Relaxed surfaces of Th2TiO6 (C2/c)

Miller indices refer to the conventional cell with roughly a = 12.1 Å, b = 5.3 Å, c = 7.8 Å, beta = 109.5°. A slab's termination, or an adsorbate's site, needn't be the most stable one. Unless it was free, the lattice is the bulk crystal's, which may come from another functional.

A (20-1) slab (24 O, 8 Th and 4 Ti atoms), relaxed in r2SCAN:
36
Lattice="5.2551 0 0 2.6276 8.2982 0 0 0 26.3373" pbc="T T F"
O 6.284 4.994 7.891
O 3.694 8.203 7.945
O 4.133 2.069 8.051
Th 2.501 3.626 8.81
Th 5.199 6.679 8.834
Ti 5.265 0.982 8.918
O 3.494 5.445 9.576
O 1.278 2.03 9.866
O 6.829 8.055 9.873
O 6.224 4.953 10.712
O 3.861 2.868 10.762
O 4.396 7.585 10.841
Th 2.594 6.519 11.631
Ti 5.102 3.857 11.708
Th 2.627 1.167 11.791
O 4.479 0.115 12.604
O 0.895 2.722 12.695
O 3.942 4.916 12.701
O 6.568 5.757 13.637
O 4.36 7.951 13.643
O 3.403 2.26 13.733
Th 5.256 1.208 14.546
Ti 5.408 6.815 14.63
Th 2.661 4.154 14.706
O 6.114 3.088 15.496
O 4.286 5.72 15.626
O 6.649 7.804 15.575
O 1.349 0.345 16.471
O 3.681 2.618 16.464
O 1.761 5.228 16.761
Ti 2.618 1.393 17.42
Th 5.312 3.993 17.503
Th 2.754 7.047 17.528
O 3.749 0.305 18.286
O 1.561 2.469 18.392
O 4.226 5.678 18.447

A (11-2) slab (48 O, 16 Th and 8 Ti atoms), relaxed in r2SCAN:
72
Lattice="6.8112 0 0 -0.1481 11.4444 0 0 0 27.9955" pbc="T T F"
O 2.835 6.94 8.012
O 3.701 2.641 8.168
O 0.918 4.284 8.17
O 2.719 10.151 8.583
O 0.298 0.343 8.656
O 0.108 8.581 8.652
Th 1.012 6.333 9.024
O 5.277 5.694 9.059
Th 4.331 8.025 9.127
Ti 1.008 10.153 9.132
Th 4.698 0.627 9.206
Ti 4.541 3.96 9.187
Th 1.355 2.525 9.25
O 5.749 2.66 9.768
O 4.995 10.108 10.057
O 3.021 4.126 10.181
O 2.832 1.074 10.307
O 2.507 7.698 10.537
O 1.005 10.28 11.018
O 0.802 5.371 11.107
O 5.386 7.753 11.215
O 5.124 0.704 11.848
O 0.848 2.36 11.788
O 5.034 3.896 12.135
Th 5.88 9.809 12.175
Ti 2.603 7.832 12.336
Ti 5.92 2.3 12.438
Th 2.547 0.275 12.456
Th 2.497 4.213 12.461
Th 5.957 5.97 12.507
O 3.516 6.268 12.798
O 3.382 9.462 12.766
O 0.898 7.792 13
O 3.133 2.254 13.373
O 0.425 11.324 13.704
O 0.771 4.864 13.768
O 5.62 8.845 14.228
O 5.966 2.385 14.292
O 3.406 0.011 14.622
O 5.492 5.917 14.996
O 3.008 4.248 15.23
O 2.875 7.441 15.198
Th 3.992 1.99 15.54
Th 0.433 7.74 15.488
Th 3.893 9.496 15.535
Ti 0.47 11.409 15.558
Ti 3.787 5.878 15.66
Th 0.511 3.9 15.821
O 1.357 9.813 15.861
O 1.415 1.561 16.147
O 5.543 11.349 16.207
O 1.004 5.956 16.78
O 5.589 8.339 16.888
O 5.385 3.429 16.978
O 3.884 6.011 17.459
O 3.706 1.191 17.689
O 3.37 9.584 17.815
O 1.396 3.601 17.939
O 0.641 11.049 18.228
Th 5.035 11.184 18.745
Th 1.841 1.638 18.79
Ti 1.85 9.75 18.809
Ti 5.383 3.556 18.864
Th 2.06 5.685 18.869
O 1.114 8.016 18.937
Th 5.379 7.377 18.971
O 6.24 1.922 19.34
O 6.283 5.129 19.344
O 3.672 3.559 19.412
O 5.473 9.425 19.826
O 2.69 11.069 19.827
O 3.556 6.769 19.984

A (31-1) slab (48 O, 16 Th and 8 Ti atoms), relaxed in r2SCAN with the first 28 atoms held:
72
Lattice="8.7042 0 0 4.061 8.9479 0 0 0 28.455" pbc="T T F"
Ti 7.688 7.111 11.884
O 6.3 4.344 12.035
O 8.32 8.843 12.056
O 9.087 5.955 12.178
Th 8.258 3.092 12.37
Th 4.391 8.327 12.827
O 3.562 5.464 13.02
O 4.329 2.576 13.142
O 6.35 7.075 13.162
Ti 4.961 4.308 13.314
O 1.292 1.565 13.512
O 11.048 7.839 13.647
Th 5.439 0.512 13.991
O 7.019 2.12 14.13
O 8.687 4.157 14.325
Th 10.267 5.765 14.464
O 8.72 7.386 14.808
O 5.71 4.712 14.943
Ti 2.041 1.97 15.141
O 2.673 3.701 15.313
O 4.713 8.151 15.293
O 3.44 0.814 15.436
Th 6.672 6.899 15.628
Th 7.448 3.185 16.085
O 6.619 0.322 16.277
O 9.407 1.933 16.42
O 11.447 6.383 16.399
Ti 12.079 8.114 16.571
O 6.853 8.064 7.749
O 7.177 4.944 7.871
Th 8.394 6.672 8.19
O 7.795 0.482 8.785
O 10.002 4.899 8.758
O 1.835 1.776 9.009
O 4.381 6.028 9.062
Th 5.1 8.242 9.087
Ti 9.497 3.205 9.293
Th 5.889 4.342 9.575
O 9.816 7.622 9.736
O 5.306 1.632 9.881
O 7.833 3.126 9.999
Ti 6.647 0.348 10.128
O 7.095 6.527 10.164
O 3.934 3.936 10.607
Th 11.243 5.735 10.584
O 3.51 7.702 10.856
Th 3.303 1.8 11.043
O 10.164 3.433 11.023
O 5.877 8.933 11.09
O 7.385 1.001 11.779
O 8.321 5.276 16.676
O 5.542 2.845 17.432
Th 3.699 4.478 17.412
O 5.186 6.293 17.365
O 7.553 7.523 17.599
O 3.068 2.341 17.848
Th 4.463 0.542 17.871
Ti 9.059 5.93 18.327
O 3.968 8.698 18.292
O 7.873 3.152 18.456
O 10.4 4.645 18.574
O 9.951 7.604 18.719
Th 1.113 1.936 18.88
Ti 6.21 3.072 19.162
O 2.621 0.249 19.393
O 5.167 4.502 19.446
Th 5.963 6.983 19.368
O 5.705 1.378 19.697
O 7.911 5.795 19.67
Th 11.373 8.553 20.265
O 8.529 1.333 20.584
O 4.21 7.161 20.706
